Relaxed structures: Pa-3 PdSb2(100) on Fm-3m TaN(100)

2 cells of PdSb2(100) on 9 of TaN(100), with [01-1] along [011]; the film is strained by +1.4% and +1.4% in the plane and −1.0% along its normal. The learned potential PET-MAD placed the film on the substrate, for up to three pairs of terminations. DFT then relaxed up to 6 Å on each side of the interface, with the rest of the substrate held and the rest of the film rigid, and the same atoms of each slab alone.

The interface (54 N, 16 Pd, 32 Sb and 54 Ta atoms), relaxed in r2SCAN+rVV10:
156
Lattice="9.3095 0 0 0 9.3095 0 0 0 38.4" pbc="T T F"
N 2.826 3.003 6.853
N 5.929 3.003 6.853
N 9.032 3.003 6.853
N 2.826 6.106 6.853
N 5.929 6.106 6.853
N 9.032 6.106 6.853
N 2.826 9.209 6.853
N 5.929 9.209 6.853
N 9.032 9.209 6.853
Ta 1.272 1.448 7.214
Ta 4.376 1.448 7.214
Ta 7.479 1.448 7.214
Ta 1.272 4.551 7.214
Ta 4.376 4.551 7.214
Ta 7.479 4.551 7.214
Ta 1.272 7.654 7.214
Ta 4.376 7.654 7.214
Ta 7.479 7.654 7.214
Ta 2.865 3.025 9.14
Ta 5.969 3.025 9.14
Ta 9.072 3.025 9.14
Ta 2.865 6.128 9.14
Ta 5.969 6.128 9.14
Ta 9.072 6.128 9.14
Ta 2.865 9.231 9.14
Ta 5.969 9.231 9.14
Ta 9.072 9.231 9.14
N 1.314 1.476 9.391
N 4.418 1.476 9.391
N 7.521 1.476 9.391
N 1.314 4.58 9.391
N 4.418 4.58 9.391
N 7.521 4.58 9.391
N 1.314 7.683 9.391
N 4.418 7.683 9.391
N 7.521 7.683 9.391
N 2.802 3.011 11.394
N 5.905 3.011 11.394
N 9.009 3.011 11.394
N 2.802 6.114 11.394
N 5.905 6.114 11.394
N 9.009 6.114 11.394
N 2.802 9.217 11.394
N 5.905 9.217 11.394
N 9.009 9.217 11.394
Ta 1.259 1.462 11.606
Ta 4.362 1.462 11.606
Ta 7.465 1.462 11.606
Ta 1.259 4.565 11.606
Ta 4.362 4.565 11.606
Ta 7.465 4.565 11.606
Ta 1.259 7.668 11.606
Ta 4.362 7.668 11.606
Ta 7.465 7.668 11.606
Ta 0.003 0.148 13.578
Ta 3.085 0.168 13.584
Ta 6.194 0.162 13.564
Ta 0.007 3.266 13.562
Ta 3.104 3.259 13.569
Ta 6.193 3.263 13.578
Ta 0.01 6.37 13.573
Ta 3.087 6.366 13.581
Ta 6.198 6.366 13.57
N 7.758 4.809 13.84
N 1.532 1.71 13.889
N 4.638 1.703 13.894
N 7.75 1.699 13.852
N 1.545 4.806 13.875
N 4.637 4.814 13.864
N 1.54 7.915 13.907
N 4.634 7.923 13.858
N 7.745 7.911 13.879
N 9.271 3.276 15.839
N 3.008 6.277 15.839
N 6.086 6.323 15.799
N 3.06 0.07 15.888
N 6.17 0.113 15.899
N 9.242 0.111 15.915
N 3.066 3.167 15.875
N 6.163 3.211 15.861
N 9.228 6.331 15.885
Ta 1.518 1.64 16.124
Ta 4.641 1.591 16.134
Ta 7.784 1.732 16.076
Ta 1.467 4.72 16.106
Ta 4.559 4.731 16.123
Ta 7.631 4.853 16.057
Ta 4.576 7.793 16.1
Ta 7.635 7.891 16.114
Ta 1.475 7.842 16.176
Ta 6.099 0.163 18.087
Ta 9.154 3.077 18.132
Ta 6.069 3.219 18.052
Ta 3.064 3.371 18.056
Ta 0.123 6.279 18.086
Ta 6.364 6.282 18.114
Ta 3.04 0.31 18.174
N 7.667 1.566 18.224
N 7.803 4.703 18.178
Ta 3.178 6.486 18.156
Ta 9.298 9.252 18.162
N 1.442 1.742 18.311
N 1.562 4.782 18.339
N 4.649 4.862 18.343
N 7.758 7.849 18.337
N 4.684 7.951 18.262
N 4.571 1.757 18.402
N 1.603 7.907 18.452
Sb 8.406 2.651 20.859
Sb 6.861 5.899 20.899
Sb 2.315 1.092 20.966
Sb 3.586 7.113 20.957
Pd 9.25 0.243 21.442
Pd 4.678 0.176 21.49
Pd 9.239 4.983 21.589
Pd 4.591 4.838 21.73
Sb 5.795 2.523 22.03
Sb 2.226 3.755 22.125
Sb 6.965 8.423 22.097
Sb 1.046 7.276 22.152
Sb 3.213 0.413 23.875
Sb 9.098 1.6 23.88
Sb 7.898 5.067 23.929
Sb 4.43 6.296 23.963
Pd 2.123 2.735 24.633
Pd 6.779 2.711 24.603
Pd 6.79 7.414 24.623
Pd 2.089 7.393 24.653
Sb 5.638 0.414 25.372
Sb 4.454 3.852 25.388
Sb 0.993 5.054 25.403
Sb 9.094 8.53 25.415
Sb 2.131 1.543 27.046
Sb 7.966 2.731 27.049
Sb 6.786 6.198 27.046
Sb 3.311 7.385 27.049
Pd 4.449 0.365 27.806
Pd 9.151 0.414 27.806
Pd 9.103 5.02 27.806
Pd 4.496 5.069 27.806
Sb 5.494 2.704 28.621
Sb 2.156 4.015 28.618
Sb 0.84 7.359 28.621
Sb 6.81 8.67 28.618
Sb 0.28 1.16 30.348
Sb 8.351 4.582 30.346
Sb 4.934 5.815 30.348
Sb 3.696 9.237 30.346
Pd 7.222 2.238 30.693
Pd 2.621 2.294 30.693
Pd 2.567 6.893 30.693
Pd 7.276 6.949 30.693
Sb 4.944 3.211 31.604
Sb 1.645 4.573 31.599
Sb 0.29 7.866 31.604
Sb 6.3 9.227 31.599

The strained slab of Pa-3 PdSb2(100) alone (16 Pd and 32 Sb atoms), relaxed in r2SCAN+rVV10:
48
Lattice="9.3095 0 0 0 9.3095 0 0 0 24" pbc="T T F"
Sb 2.592 0.497 6.669
Sb 8.646 1.896 6.67
Sb 7.247 5.152 6.67
Sb 3.991 6.551 6.67
Pd 0.246 4.23 7.497
Pd 4.913 4.243 7.497
Pd 0.259 8.898 7.497
Pd 4.9 8.885 7.497
Sb 6.043 1.915 7.899
Sb 2.574 3.1 7.898
Sb 1.388 6.57 7.899
Sb 7.228 7.756 7.898
Sb 9.199 1.21 9.642
Sb 7.935 4.601 9.641
Sb 4.544 5.864 9.641
Sb 3.28 9.255 9.64
Pd 6.858 2.236 10.428
Pd 2.254 2.286 10.428
Pd 2.204 6.891 10.428
Pd 6.909 6.941 10.427
Sb 4.552 3.427 11.153
Sb 1.065 4.592 11.152
Sb 9.207 8.082 11.153
Sb 5.719 9.246 11.152
Sb 2.238 1.068 12.829
Sb 8.073 2.256 12.832
Sb 6.893 5.723 12.829
Sb 3.418 6.91 12.832
Pd 9.21 4.545 13.589
Pd 4.603 4.594 13.589
Pd 4.556 9.199 13.589
Pd 9.258 9.249 13.589
Sb 5.601 2.229 14.404
Sb 2.263 3.54 14.402
Sb 0.947 6.884 14.404
Sb 6.918 8.195 14.402
Sb 0.387 0.685 16.131
Sb 8.458 4.107 16.129
Sb 5.041 5.34 16.131
Sb 3.803 8.762 16.129
Pd 2.728 1.819 16.477
Pd 7.329 1.763 16.476
Pd 2.675 6.418 16.476
Pd 7.383 6.474 16.477
Sb 5.051 2.736 17.387
Sb 1.752 4.098 17.382
Sb 0.397 7.391 17.387
Sb 6.407 8.752 17.382
